Relaxed point defects in NaSbS2 (R-3)

Each is one defect in a periodic cell, named by the atoms that it adds and removes. Nearby atoms may have rearranged, and its site needn't be the most stable one. Unless it was free, the lattice is the bulk crystal's, which may come from another functional.

One S vacancy (Na12S23Sb12, charge +2), loosely relaxed in r2SCAN:
47
Lattice="7.2007 4.1573 -6.7287 -7.2007 4.1573 -6.7287 0 8.3146 6.7287" pbc="T T T"
S -1.575 6.828 -10.511
S 2.182 7.675 -10.523
Na 2.692 5.577 -8.425
Na -3.801 7.434 -8.302
Na 1.198 12.107 -8.219
S 3.998 7.199 -6.476
S -1.069 12.347 -6.53
S -2.957 5.397 -6.39
S 0.453 6.199 -6.358
S -2.102 8.948 -6.36
S 1.585 9.836 -6.37
Sb 4.662 4.455 -5.284
Sb -5.167 5.55 -5.152
Sb 2.079 7.644 -5.111
Sb -0.417 10.538 -5.082
Sb 0.461 14.455 -5.073
Sb -1.585 6.958 -5.027
Na -4.51 9.67 -4.962
Na 0.949 3.688 -4.923
Na 3.438 11.564 -4.943
S 3.143 5.164 -3.618
S -4.29 7.102 -3.566
S 1.08 12.64 -3.627
S -1.116 4.033 -3.073
S 4.307 9.482 -3.108
S -3.139 11.406 -3.142
Sb 5.649 10.981 -1.811
Sb -5.052 11.791 -1.76
Na -1.069 12.881 -1.814
Sb -0.43 2.153 -1.719
Na -3.473 5.059 -1.736
Sb 0.356 6.052 -1.65
Na 4.401 6.979 -1.69
Sb -2.098 9.022 -1.644
Sb 1.709 9.805 -1.527
S -1.622 6.803 -0.386
S -0.502 10.453 -0.361
S 2.07 7.725 -0.337
S 1.047 4.284 -0.173
S -3.988 9.419 -0.221
S 2.931 11.449 -0.087
Na -1.154 4.789 1.498
Na 3.726 9.163 1.587
Na -2.576 10.972 1.645
S 0.573 6.179 3.706
S -2.05 8.91 3.693
S 1.604 9.851 3.731

One S vacancy (Na12S23Sb12, charge -2), loosely relaxed in r2SCAN:
47
Lattice="7.2007 4.1573 -6.7287 -7.2007 4.1573 -6.7287 0 8.3146 6.7287" pbc="T T T"
S -1.634 6.66 -10.522
S 1.765 7.929 -10.318
Na 1.204 12.05 -8.365
Na -3.77 7.395 -8.317
Na 2.743 5.435 -8.236
S -1.028 12.308 -6.634
S -2.984 5.447 -6.457
S 4.189 7.249 -6.534
S 1.646 9.833 -6.456
S 0.692 6.153 -6.435
S -2.092 8.956 -6.42
Sb 5.119 4.617 -5.151
Sb -0.377 10.479 -5.22
Sb -1.733 6.895 -5.055
Sb 2.224 7.504 -5.144
Na 1.157 3.737 -5.009
Na -4.512 9.665 -4.96
Na 3.416 11.534 -4.954
Sb -6.575 5.607 -4.86
Sb 0.533 14.499 -4.91
S 3.312 5.283 -3.559
S 1.119 12.589 -3.529
S -3.779 7.45 -3.344
S -1.098 4.037 -3.217
S 4.338 9.463 -3.225
S -3.109 11.384 -3.148
Sb -0.437 2.194 -1.8
Na -3.44 5.071 -1.814
Sb -2.23 8.849 -1.807
Sb 5.498 10.95 -1.755
Sb -5.055 11.761 -1.763
Na 4.41 7.041 -1.739
Sb 0.474 6.136 -1.613
Na -1.043 12.874 -1.625
Sb 1.405 9.821 -1.469
S -1.59 6.752 -0.392
S 2.04 7.68 -0.287
S -4.012 9.366 -0.257
S 3.055 11.168 -0.285
S 1.094 4.258 -0.224
S -0.438 10.549 -0.108
Na -1.037 4.69 1.545
Na 3.816 9.123 1.531
Na -2.805 11.257 1.549
S 0.581 6.185 3.685
S -2.115 8.896 3.703
S 1.614 9.835 3.687

One S vacancy (Na12S23Sb12, charge +1, atomic moments summing to 0.4 μB), loosely relaxed in r2SCAN:
47
Lattice="7.2007 4.1573 -6.7287 -7.2007 4.1573 -6.7287 0 8.3146 6.7287" pbc="T T T"
S -1.575 6.825 -10.474
S 2.166 7.66 -10.496
Na 2.682 5.459 -8.34
Na -3.787 7.452 -8.346
Na 1.189 12.132 -8.218
S 3.985 7.198 -6.501
S -1.082 12.344 -6.537
S -2.995 5.382 -6.406
S -2.123 8.926 -6.352
S 1.578 9.831 -6.376
S 0.445 6.174 -6.349
Sb -5.216 5.525 -5.139
Sb 2.082 7.615 -5.099
Sb -0.412 10.546 -5.084
Na 1.109 3.699 -4.95
Sb 5.072 4.851 -5.047
Sb -1.625 6.927 -5.036
Na 3.45 11.54 -4.963
Sb 0.428 14.459 -5.027
Na -4.548 9.669 -4.945
S 3.199 5.261 -3.595
S -4.336 7.079 -3.561
S 1.068 12.607 -3.627
S -1.091 4.009 -3.15
S 4.286 9.465 -3.14
S -3.164 11.414 -3.137
Sb -0.448 2.158 -1.766
Na -3.444 5.031 -1.768
Sb -5.105 11.778 -1.774
Na -1.102 12.914 -1.817
Na 4.412 6.993 -1.695
Sb 5.51 10.984 -1.719
Sb 0.432 6.125 -1.612
Sb -2.103 9.034 -1.642
Sb 1.651 9.78 -1.636
S -1.604 6.805 -0.382
S -0.515 10.463 -0.383
S 2.048 7.718 -0.325
S 2.954 11.248 -0.271
S 1.051 4.275 -0.194
S -3.991 9.417 -0.206
Na -1.152 4.726 1.509
Na 3.753 9.218 1.585
Na -2.582 10.979 1.637
S 0.524 6.183 3.717
S -2.112 8.895 3.715
S 1.59 9.841 3.706

One S vacancy (Na12S23Sb12, charge -1, atomic moments summing to 0.5 μB), loosely relaxed in r2SCAN:
47
Lattice="7.2007 4.1573 -6.7287 -7.2007 4.1573 -6.7287 0 8.3146 6.7287" pbc="T T T"
S -1.625 6.696 -10.542
S 1.872 7.849 -10.399
Na -3.775 7.391 -8.327
Na 1.266 12.076 -8.282
Na 2.692 5.476 -8.209
S -2.916 5.356 -6.625
S -1.03 12.274 -6.615
S 4.188 7.258 -6.51
S -2.145 8.936 -6.363
S 1.639 9.798 -6.429
S 0.628 6.156 -6.34
Sb -0.391 10.442 -5.209
Sb 5.168 4.73 -5.116
Sb -1.92 6.829 -5.051
Sb 2.218 7.505 -5.125
Sb 0.496 14.469 -4.963
Na 1.177 3.779 -4.935
Na -4.538 9.64 -4.925
Na 3.429 11.535 -4.947
Sb -6.128 5.786 -4.793
S -4.185 7.097 -3.668
S 3.331 5.272 -3.591
S 1.14 12.609 -3.566
S -1.094 4.015 -3.179
S 4.301 9.461 -3.138
S -3.146 11.402 -3.122
Sb -0.45 2.167 -1.771
Na -3.459 5.064 -1.798
Sb -5.091 11.809 -1.753
Na 4.449 6.954 -1.708
Sb 5.501 10.973 -1.695
Na -0.988 12.971 -1.733
Sb 0.429 6.112 -1.621
Sb -2.1 9.066 -1.634
Sb 1.621 9.749 -1.624
S -1.604 6.796 -0.398
S 2.062 7.674 -0.335
S -0.489 10.444 -0.334
S 3.006 11.205 -0.253
S 1.07 4.257 -0.219
S -3.979 9.425 -0.183
Na 3.818 9.142 1.53
Na -1.078 4.765 1.556
Na -2.821 11.299 1.596
S 0.546 6.176 3.727
S -2.127 8.894 3.743
S 1.584 9.836 3.666

One Na vacancy (Na11S24Sb12, charge -1), loosely relaxed in r2SCAN:
47
Lattice="7.2007 4.1573 -6.7287 -7.2007 4.1573 -6.7287 0 8.3146 6.7287" pbc="T T T"
S -1.593 6.791 -10.45
S -0.532 10.454 -10.47
S 2.082 7.717 -10.44
Na 2.662 5.64 -8.348
Na -3.756 7.379 -8.319
Na 1.172 11.939 -8.322
S -1.075 12.291 -6.561
S -2.959 5.332 -6.513
S 0.494 6.185 -6.355
S 4.04 7.203 -6.43
S 1.563 9.803 -6.364
S -2.132 8.903 -6.35
Sb -1.758 6.827 -5.06
Sb 2.071 7.609 -5.117
Sb -0.451 10.48 -5.112
Na 1.113 3.724 -4.978
Sb 5.029 4.933 -5.015
Sb -5.558 5.629 -5.004
Na -4.547 9.702 -4.991
Na 3.41 11.524 -4.975
Sb 0.45 14.505 -4.958
S -4.269 7.154 -3.699
S 1.1 12.623 -3.597
S 3.154 5.197 -3.542
S -1.024 4.047 -3.18
S -3.177 11.403 -3.165
S 4.273 9.529 -3.141
Sb -0.438 2.203 -1.784
Na 4.527 6.951 -1.784
Sb 5.547 11.018 -1.756
Sb -5.083 11.774 -1.761
Na -1.084 12.922 -1.791
Sb 0.386 6.118 -1.634
Sb -2.082 8.943 -1.572
Sb 1.666 9.806 -1.614
S 2.127 7.71 -0.394
S -0.514 10.439 -0.352
S -1.546 6.813 -0.287
S 1.079 4.296 -0.235
S -4.006 9.375 -0.207
S 2.955 11.301 -0.248
Na -1.106 4.597 1.574
Na 3.807 9.233 1.552
Na -2.693 11.145 1.63
S 0.527 6.174 3.727
S -2.107 8.943 3.707
S 1.594 9.816 3.708

One Sb vacancy (Na12S24Sb11, charge -3), loosely relaxed in r2SCAN:
47
Lattice="7.2007 4.1573 -6.7287 -7.2007 4.1573 -6.7287 0 8.3146 6.7287" pbc="T T T"
S 2.198 7.704 -10.347
S -1.861 6.755 -10.204
S -0.52 10.376 -10.245
Na 2.624 5.596 -8.452
Na -3.807 7.402 -8.345
Na 1.098 12.059 -8.32
S -2.961 5.318 -6.551
S 4.041 7.28 -6.616
S 0.53 6.184 -6.463
S -2.168 8.885 -6.494
S 1.607 9.883 -6.467
S -0.99 12.416 -6.489
Sb -1.718 6.878 -5.22
Sb 2.139 7.595 -5.219
Sb -0.341 10.584 -5.118
Na 1.136 3.772 -4.993
Na -4.511 9.639 -5.044
Na 3.44 11.548 -5.002
Sb -5.557 5.506 -4.799
Sb 5.134 4.605 -4.702
S 3.09 5.389 -3.589
S -4.232 7.181 -3.59
S 1.156 12.08 -3.355
S -1.054 4.009 -3.262
S 4.262 9.502 -3.172
S -3.181 11.381 -3.183
Na -3.368 5.078 -1.874
Sb 1.55 10.073 -1.866
Na -1.071 12.986 -1.85
Sb -0.472 2.213 -1.816
Sb 5.51 11.02 -1.791
Sb -5.106 11.783 -1.825
Na 4.528 6.967 -1.635
Sb -2.097 8.97 -1.579
Sb 0.639 6.271 -1.404
S -0.544 10.506 -0.383
S -1.557 6.827 -0.273
S 2.94 11.305 -0.314
S 0.992 4.186 -0.22
S -4.026 9.397 -0.229
S 2.195 7.581 -0.115
Na 3.882 9.266 1.547
Na -1.12 4.42 1.624
Na -2.775 11.16 1.599
S 0.504 6.197 3.648
S -2.158 8.906 3.633
S 1.542 9.827 3.651

One Sb vacancy (Na12S24Sb11, charge -2, atomic moments summing to 0.6 μB), loosely relaxed in r2SCAN:
47
Lattice="7.2007 4.1573 -6.7287 -7.2007 4.1573 -6.7287 0 8.3146 6.7287" pbc="T T T"
S 2.223 7.7 -10.354
S -0.505 10.375 -10.251
S -1.854 6.78 -10.174
Na 2.585 5.613 -8.448
Na -3.831 7.403 -8.362
Na 1.127 12.086 -8.37
S 4.046 7.26 -6.615
S -1.019 12.495 -6.581
S -2.929 5.394 -6.538
S 1.63 9.873 -6.512
S 0.524 6.186 -6.411
S -2.07 8.969 -6.285
Sb -0.266 10.691 -5.284
Sb 2.187 7.523 -5.159
Sb -1.68 6.826 -5.096
Na 1.126 3.752 -4.998
Na -4.542 9.678 -4.99
Na 3.434 11.535 -5.014
Sb -5.54 5.502 -4.803
Sb 5.169 4.603 -4.713
S 3.102 5.394 -3.611
S -4.204 7.178 -3.595
S 1.022 11.942 -3.43
S -1.044 4.03 -3.244
S 4.237 9.504 -3.188
S -3.183 11.394 -3.171
Na -3.376 5.066 -1.868
Sb -0.482 2.206 -1.824
Sb 1.554 9.885 -1.77
Sb 5.482 11.029 -1.808
Sb -5.115 11.789 -1.819
Na -1.1 12.946 -1.839
Na 4.519 7.011 -1.705
Sb -2.101 8.962 -1.584
Sb 0.602 6.243 -1.436
S -0.536 10.455 -0.354
S -1.562 6.804 -0.288
S 2.901 11.293 -0.349
S 1.038 4.213 -0.207
S 2.187 7.614 -0.158
S -4.023 9.399 -0.235
Na -1.119 4.422 1.622
Na 3.862 9.289 1.579
Na -2.753 11.174 1.586
S 0.49 6.219 3.644
S -2.2 8.929 3.644
S 1.533 9.828 3.646

One interstitial S atom (Na12S25Sb12, charge -2), loosely relaxed in r2SCAN:
49
Lattice="7.2007 4.1573 -6.7287 -7.2007 4.1573 -6.7287 0 8.3146 6.7287" pbc="T T T"
S -1.559 6.784 -10.387
S 2.121 7.71 -10.404
S -0.528 10.424 -10.382
Na 2.711 5.46 -8.327
Na -3.837 7.385 -8.326
Na 1.125 12.087 -8.344
S -3.049 5.3 -6.665
S 4.144 7.172 -6.657
S -1.063 12.471 -6.668
S 0.555 6.205 -6.445
S -2.101 8.886 -6.44
S 1.558 9.844 -6.44
Sb -1.656 6.756 -5.188
Sb 2.179 7.653 -5.189
Sb -0.507 10.52 -5.187
Sb 5.092 4.822 -4.96
Sb -5.558 5.647 -4.972
Na 3.394 11.559 -4.951
Sb 0.478 14.456 -4.972
Na 1.122 3.761 -4.946
Na -4.505 9.618 -4.949
S 3.186 5.235 -3.552
S -4.235 7.089 -3.567
S 1.076 12.594 -3.566
S 0.005 8.314 -3.368
S -1.067 4.028 -3.167
S 4.245 9.531 -3.171
S -3.175 11.392 -3.179
Sb -0.474 2.167 -1.761
Na -3.386 5.063 -1.782
Na 4.506 7.013 -1.781
Sb 5.561 10.973 -1.76
Sb -5.085 11.801 -1.774
Na -1.109 12.869 -1.781
Sb 0.516 6.098 -1.548
Sb -2.173 8.971 -1.546
Sb 1.661 9.867 -1.543
S -1.548 6.779 -0.294
S 2.104 7.737 -0.288
S -0.546 10.416 -0.285
S 1.074 4.155 -0.064
S -4.137 9.45 -0.076
S 3.056 11.325 -0.068
Na -1.115 4.532 1.605
Na 3.843 9.24 1.593
Na -2.704 11.164 1.597
S 0.533 6.197 3.652
S -2.113 8.914 3.673
S 1.566 9.839 3.654

One interstitial S atom (Na12S25Sb12, charge -1, atomic moments summing to 0.7 μB), loosely relaxed in r2SCAN:
49
Lattice="7.2007 4.1573 -6.7287 -7.2007 4.1573 -6.7287 0 8.3146 6.7287" pbc="T T T"
S -1.56 6.802 -10.403
S 2.126 7.706 -10.401
S -0.512 10.42 -10.392
Na 1.129 12.086 -8.354
Na 2.692 5.473 -8.333
Na -3.838 7.389 -8.319
S -1.062 12.5 -6.697
S -2.981 5.327 -6.6
S 4.112 7.195 -6.624
S 0.544 6.233 -6.355
S -2.117 8.93 -6.445
S 1.55 9.853 -6.435
Sb -1.667 6.842 -5.178
Sb 2.191 7.694 -5.158
Sb -0.513 10.603 -5.217
Sb 5.092 4.836 -4.953
Sb -5.544 5.641 -4.956
Na 3.398 11.556 -4.956
Sb 0.483 14.466 -4.962
Na 1.111 3.739 -4.937
Na -4.513 9.627 -4.938
S 3.175 5.243 -3.565
S -4.218 7.095 -3.564
S 1.075 12.594 -3.577
S 0.004 8.313 -3.365
S -1.069 4.029 -3.158
S 4.225 9.526 -3.17
S -3.167 11.383 -3.167
Sb -0.478 2.157 -1.773
Na -3.389 5.066 -1.776
Na 4.523 6.996 -1.795
Sb 5.549 10.982 -1.779
Sb -5.084 11.789 -1.779
Na -1.102 12.886 -1.791
Sb -2.185 8.93 -1.576
Sb 1.674 9.782 -1.552
Sb 0.519 6.02 -1.515
S -0.538 10.389 -0.376
S -1.543 6.772 -0.297
S 2.125 7.693 -0.287
S -4.107 9.427 -0.109
S 2.989 11.298 -0.13
S 1.072 4.124 -0.037
Na -1.121 4.537 1.62
Na 3.849 9.234 1.584
Na -2.69 11.149 1.599
S 0.52 6.204 3.661
S -2.121 8.919 3.669
S 1.567 9.822 3.671

One interstitial Na atom (Na13S24Sb12, charge +1), relaxed in r2SCAN:
49
Lattice="7.2007 4.1573 -6.7287 -7.2007 4.1573 -6.7287 0 8.3146 6.7287" pbc="T T T"
S -1.578 6.796 -10.393
S 2.109 7.703 -10.409
S -0.514 10.424 -10.394
Na 2.668 5.531 -8.361
Na -3.748 7.4 -8.356
Na 1.079 12.024 -8.364
S -2.96 5.374 -6.532
S 4.029 7.219 -6.536
S -1.061 12.355 -6.541
S 0.519 6.21 -6.432
S -2.106 8.926 -6.419
S 1.58 9.832 -6.435
Sb -1.647 6.841 -5.157
Sb 2.104 7.636 -5.168
Sb -0.45 10.48 -5.169
Na 1.143 3.839 -4.964
Na -4.458 9.577 -4.956
Na 3.317 11.545 -4.959
Sb 5.105 4.84 -4.932
Sb -5.55 5.631 -4.94
Sb 0.452 14.465 -4.928
S 3.179 5.256 -3.561
S -4.237 7.097 -3.566
S 1.064 12.591 -3.558
S -1.07 4.07 -3.146
S 4.214 9.504 -3.134
S -3.133 11.369 -3.138
Sb -0.419 2.206 -1.782
Sb 5.502 11.001 -1.771
Sb -5.076 11.742 -1.783
Na -3.449 5.073 -1.74
Na 4.534 6.945 -1.736
Na -1.079 12.921 -1.734
Sb 0.423 6.109 -1.592
Sb -2.119 9.042 -1.597
Sb 1.698 9.788 -1.601
S -1.564 6.811 -0.258
S 2.089 7.711 -0.275
S -0.513 10.411 -0.265
S 1.074 4.244 -0.226
S -4.061 9.419 -0.238
S 2.994 11.284 -0.242
Na -1.137 4.482 1.596
Na 3.884 9.243 1.588
Na -2.742 11.21 1.587
Na 0.002 8.314 1.683
S 0.518 6.214 3.621
S -2.089 8.92 3.631
S 1.568 9.823 3.614

One interstitial Sb atom (Na12S24Sb13, charge +5), loosely relaxed in r2SCAN:
49
Lattice="7.2007 4.1573 -6.7287 -7.2007 4.1573 -6.7287 0 8.3146 6.7287" pbc="T T T"
S 2.098 7.676 -10.627
S -1.513 6.858 -10.446
Na 2.566 5.379 -8.486
Na -3.628 7.275 -8.455
Na 1.017 11.916 -8.457
S 3.859 7.162 -6.694
S -1.134 12.345 -6.604
S -2.868 5.338 -6.468
S 0.546 6.198 -6.428
S -2.22 8.923 -6.396
S 1.487 9.782 -6.44
Sb -5.148 5.509 -5.309
Sb -0.503 10.525 -5.164
Sb 1.952 7.652 -5.116
Sb 0.422 14.393 -5.114
Na 1.045 3.746 -4.996
Sb 4.845 4.615 -5.037
Sb -1.738 6.97 -5.012
Na 3.263 11.452 -5.028
Na -4.484 9.655 -4.831
S 6.491 6.561 -4.171
S -4.178 7.04 -3.702
S 0.999 12.55 -3.697
S 3.066 5.173 -3.583
S -1.056 4.008 -3.055
S 4.116 9.432 -3.117
S -3.122 11.355 -2.972
Sb -0.493 1.96 -1.955
Na -3.674 5.026 -1.864
Na 4.473 6.867 -1.803
Sb -2.197 9.327 -1.76
Sb 1.781 9.695 -1.751
Sb 5.427 10.849 -1.667
Na -0.951 12.896 -1.692
Sb -5.184 11.505 -1.561
Sb 0.364 6.098 -1.529
S 2.061 7.624 -0.349
S -4.145 9.333 -0.306
S -0.576 10.329 -0.262
S 2.965 11.219 -0.296
S 1.269 4.248 -0.142
S -1.51 6.119 0.213
Sb -1.064 3.755 0.635
Na 3.838 9.194 1.579
Na -2.654 11.049 1.601
Na 0.045 8.176 1.734
S 0.504 6.094 3.72
S -2.133 8.795 3.663
S 1.582 9.68 3.675

One interstitial Sb atom (Na12S24Sb13, charge +3), loosely relaxed in r2SCAN:
49
Lattice="7.2007 4.1573 -6.7287 -7.2007 4.1573 -6.7287 0 8.3146 6.7287" pbc="T T T"
S -0.59 10.444 -10.582
S 2.109 7.627 -10.456
S -1.563 6.738 -10.38
Na 2.654 5.371 -8.394
Na -3.75 7.253 -8.389
Na 1.089 11.852 -8.396
S -1.076 12.271 -6.586
S -2.948 5.256 -6.48
S 0.586 6.126 -6.439
S 4.104 7.295 -6.406
S -2.12 8.805 -6.437
S 1.556 9.723 -6.414
Sb -0.48 10.421 -5.177
Sb -5.3 5.484 -5.137
Sb -1.646 6.794 -5.11
Sb 2.012 7.58 -5.083
Na 1.127 3.713 -4.989
Na -4.47 9.507 -5.008
Na 3.283 11.472 -5.015
Sb 0.445 14.371 -4.976
Sb 5.01 4.638 -4.939
S 3.118 5.145 -3.575
S -4.17 7 -3.646
S 1.034 12.504 -3.6
S 4.197 9.303 -3.246
S -1.083 3.888 -3.135
S -3.124 11.228 -3.09
Sb -0.429 1.995 -1.822
Na -3.473 4.992 -1.796
Sb 5.478 10.816 -1.804
Na 4.488 6.772 -1.712
Sb -2.196 9.021 -1.707
Sb -5.103 11.596 -1.75
Na -1.053 12.836 -1.737
Sb 0.325 5.94 -1.575
Sb 1.571 9.614 -1.593
S -1.648 6.667 -0.275
S 2.026 7.555 -0.286
S -4.093 9.329 -0.275
S -0.545 10.314 -0.311
S 3.008 11.088 -0.344
S 1.003 4.06 -0.186
Sb -1.219 4.319 1.649
Na 3.869 9.107 1.574
Na -2.739 11.027 1.622
Na -0.035 8.158 1.662
S 0.532 6.051 3.604
S -2.122 8.748 3.631
S 1.584 9.651 3.599

One interstitial Sb atom (Na12S24Sb13, charge +4, atomic moments summing to 0.7 μB), relaxed in r2SCAN:
49
Lattice="7.2007 4.1573 -6.7287 -7.2007 4.1573 -6.7287 0 8.3146 6.7287" pbc="T T T"
S 2.102 7.683 -10.562
S -1.534 6.845 -10.431
Na 2.582 5.401 -8.479
Na -3.64 7.265 -8.465
Na 1.024 11.928 -8.433
S 3.764 7.141 -6.671
S -1.132 12.337 -6.592
S -2.93 5.333 -6.446
S 0.443 6.185 -6.417
S -2.176 8.913 -6.389
S 1.487 9.777 -6.435
Sb -5.202 5.545 -5.219
Sb -0.512 10.505 -5.164
Sb 1.927 7.637 -5.12
Sb 0.437 14.429 -5.082
Na 1.054 3.748 -5.021
Sb 4.876 4.666 -5.012
Sb -1.686 6.922 -5.044
Na 3.271 11.457 -5.025
Na -4.473 9.61 -4.855
S 6.443 6.552 -4.055
S 1.012 12.578 -3.671
S 3.048 5.165 -3.583
S -4.206 7.056 -3.637
S -1.037 3.95 -3.08
S 4.098 9.432 -3.129
S -3.133 11.327 -2.984
Sb -0.441 1.92 -1.972
Na -3.596 5.044 -1.836
Na 4.468 6.871 -1.803
Sb -2.215 9.299 -1.745
Sb 1.733 9.717 -1.739
Sb 5.417 10.85 -1.7
Na -0.975 12.904 -1.707
Sb -5.199 11.566 -1.617
Sb 0.433 6.082 -1.529
S 2.068 7.664 -0.333
S -4.13 9.358 -0.27
S -0.573 10.356 -0.283
S 2.946 11.232 -0.297
S 1.385 4.242 -0.221
S -1.459 6.154 0.177
Sb -1.044 3.722 0.611
Na 3.855 9.211 1.554
Na -2.682 11.068 1.599
Na 0.011 8.158 1.688
S -2.124 8.778 3.622
S 1.626 9.642 3.581
S 0.5 6.101 3.701

S in place of one Na atom (Na11S25Sb12, charge +1), loosely relaxed in r2SCAN:
48
Lattice="7.2007 4.1573 -6.7287 -7.2007 4.1573 -6.7287 0 8.3146 6.7287" pbc="T T T"
S -1.585 6.776 -10.477
S 2.122 7.678 -10.433
S -0.44 10.395 -10.372
Na 2.675 5.607 -8.374
Na -3.676 7.406 -8.36
Na 1.107 11.966 -8.306
S 4.039 7.618 -6.629
S -2.933 5.353 -6.488
S -1.149 12.378 -6.506
S 0.549 6.317 -6.399
S -2.17 8.959 -6.3
S 1.431 9.95 -6.277
Na 1.23 3.847 -5.086
Sb 1.957 7.806 -5.114
Sb -5.48 5.611 -4.98
Sb -1.798 6.878 -5.022
Na -4.588 9.719 -5.001
Sb -0.589 10.579 -5.029
Sb 0.515 14.464 -4.986
Sb 5.201 4.796 -4.885
Na 3.405 11.581 -4.923
S 3.225 5.327 -3.656
S -4.207 7.167 -3.657
S 1.073 12.621 -3.565
S -0.824 3.969 -3.244
S 4.257 9.495 -3.173
S -3.151 11.379 -3.023
Sb -0.323 2.1 -1.819
Sb 0.459 5.892 -1.77
Sb -2.253 9.332 -1.773
Na 4.467 6.982 -1.722
Sb 1.616 9.729 -1.651
Sb 5.465 10.992 -1.738
Sb -5.176 11.762 -1.665
Na -0.985 13.021 -1.659
S -3.129 5.143 -1.095
S -1.694 6.412 -0.375
S 1.95 7.667 -0.354
S -0.562 10.452 -0.387
S 1.192 4.178 -0.271
S 2.938 11.252 -0.322
S -4.058 9.42 -0.203
Na 3.711 9.22 1.498
Na -2.655 11.142 1.644
Na -0.891 4.551 1.739
S -2.093 8.937 3.703
S 1.705 9.733 3.658
S 0.529 6.172 3.75

S in place of one Na atom (Na11S25Sb12, charge +3), loosely relaxed in r2SCAN:
48
Lattice="7.2007 4.1573 -6.7287 -7.2007 4.1573 -6.7287 0 8.3146 6.7287" pbc="T T T"
S -1.655 6.761 -10.521
S 2.07 7.542 -10.384
S -0.436 10.333 -10.322
Na 2.624 5.495 -8.367
Na -3.76 7.377 -8.355
Na 1.176 12.141 -8.448
S 4.179 7.403 -6.664
S 2.122 9.876 -6.677
S -1.087 12.353 -6.736
S -2.89 5.481 -6.423
S 0.552 6.377 -6.362
S -2.099 9.111 -5.836
Sb -0.145 10.618 -5.496
Na 1.094 3.775 -5.083
Sb 2.14 7.652 -5.102
Sb 0.455 14.491 -5.043
Sb 5.233 4.802 -4.934
Sb -5.465 5.546 -4.919
Na -4.666 9.807 -4.912
Na 3.547 11.675 -4.914
Sb -1.737 6.824 -4.812
S 3.182 5.406 -3.775
S 0.836 12.436 -3.734
S -4.154 7.042 -3.549
S 4.201 9.531 -3.187
S -0.953 3.991 -3.131
S -3.183 11.459 -2.987
Sb -0.369 2.078 -1.786
Na 4.384 7.041 -1.815
Sb -2.304 9.408 -1.762
Sb 0.442 5.916 -1.684
Sb 5.424 10.997 -1.727
Sb -5.226 11.849 -1.654
Sb 1.541 9.736 -1.641
Na -1.056 13.013 -1.629
S -3.202 5.039 -1.037
S -1.808 6.356 -0.305
S 1.915 7.669 -0.337
S -0.598 10.47 -0.349
S 2.875 11.247 -0.327
S 1.196 4.204 -0.213
S -4.104 9.493 -0.186
Na 3.681 9.197 1.474
Na -2.671 11.164 1.646
Na -0.894 4.525 1.818
S 1.656 9.801 3.638
S 0.494 6.267 3.724
S -2.148 8.954 3.743

S in place of one Na atom (Na11S25Sb12, charge -1), loosely relaxed in r2SCAN:
48
Lattice="7.2007 4.1573 -6.7287 -7.2007 4.1573 -6.7287 0 8.3146 6.7287" pbc="T T T"
S -0.566 10.348 -10.541
S -1.6 6.735 -10.436
S 2.085 7.742 -10.449
Na 2.695 5.599 -8.364
Na -3.765 7.325 -8.386
Na 1.269 11.991 -8.177
S -2.959 5.318 -6.572
S -2.102 8.931 -6.491
S -1.039 12.298 -6.523
S 0.49 6.17 -6.372
S 3.982 7.16 -6.402
S 1.524 9.765 -6.294
Sb -1.688 6.841 -5.203
Sb 4.957 4.845 -5.069
Sb -5.69 5.464 -5.133
Na -4.575 9.926 -5.093
Sb -0.51 10.432 -5.091
Na 1.077 3.648 -4.983
Sb 2.049 7.594 -5.047
Sb 0.42 14.438 -4.958
Na 3.395 11.476 -4.942
S -4.443 7.275 -3.969
S 1.098 12.599 -3.56
S 3.127 5.166 -3.547
S 4.308 9.473 -3.167
S -3.139 11.296 -3.166
S -0.984 3.991 -3.081
S -3.561 6.497 -2.281
Sb -0.409 2.087 -1.797
Na 4.566 6.93 -1.794
Sb -5.036 11.7 -1.758
Na -1.11 12.783 -1.796
Sb 5.549 10.938 -1.749
Sb 0.412 6.088 -1.508
Sb -2.107 8.747 -1.485
Sb 1.564 9.827 -1.508
S 2.203 7.699 -0.382
S 1.164 4.238 -0.16
S -0.451 10.453 -0.188
S 3.01 11.28 -0.24
S -3.938 9.433 -0.074
S -1.365 6.848 0.027
Na -1.086 4.494 1.602
Na 3.816 9.195 1.587
Na -2.65 11.188 1.692
S -2.081 8.884 3.706
S 1.62 9.726 3.671
S 0.57 6.097 3.753

S in place of one Na atom (Na11S25Sb12, charge -3), loosely relaxed in r2SCAN:
48
Lattice="7.2007 4.1573 -6.7287 -7.2007 4.1573 -6.7287 0 8.3146 6.7287" pbc="T T T"
S -0.531 10.36 -10.487
S 2.126 7.748 -10.41
S -1.566 6.606 -10.241
Na -3.776 7.309 -8.474
Na 2.716 5.563 -8.333
Na 1.253 12.074 -8.182
S 4.553 6.937 -6.742
S -3.076 5.285 -6.579
S -1.115 12.394 -6.578
S -2.091 8.916 -6.528
S 0.509 6.169 -6.383
S 1.465 9.819 -6.326
Sb -1.618 6.83 -5.25
Sb 5.002 4.975 -5.156
Sb -5.649 5.436 -5.146
Na -4.576 9.908 -5.125
Sb -0.554 10.458 -5.142
Na 1.11 3.644 -4.928
Sb 1.705 7.765 -4.889
Na 3.383 11.471 -4.945
Sb 0.346 14.412 -4.85
S -4.456 7.287 -3.968
S 3.151 5.239 -3.624
S 1.13 12.549 -3.523
S 4.288 9.482 -3.182
S -3.117 11.165 -3.16
S -0.996 3.965 -3.015
S -3.549 6.546 -2.274
Sb -5.052 11.885 -1.91
Na 4.538 6.957 -1.843
Sb 5.597 10.918 -1.78
Na -1.142 12.747 -1.772
Sb -0.619 2.082 -1.575
Sb 0.366 6.023 -1.514
Sb 1.569 9.848 -1.472
Sb -2.14 8.762 -1.425
S 2.175 7.689 -0.39
S 1.169 4.195 -0.152
S 3.039 11.278 -0.192
S -0.44 10.469 -0.143
S -1.392 6.794 0.042
S -3.953 9.405 -0.01
Na -1.065 4.475 1.629
Na 3.827 9.214 1.663
Na -2.647 11.187 1.692
S 1.74 9.731 3.511
S 0.562 6.123 3.678
S -2.104 8.888 3.706
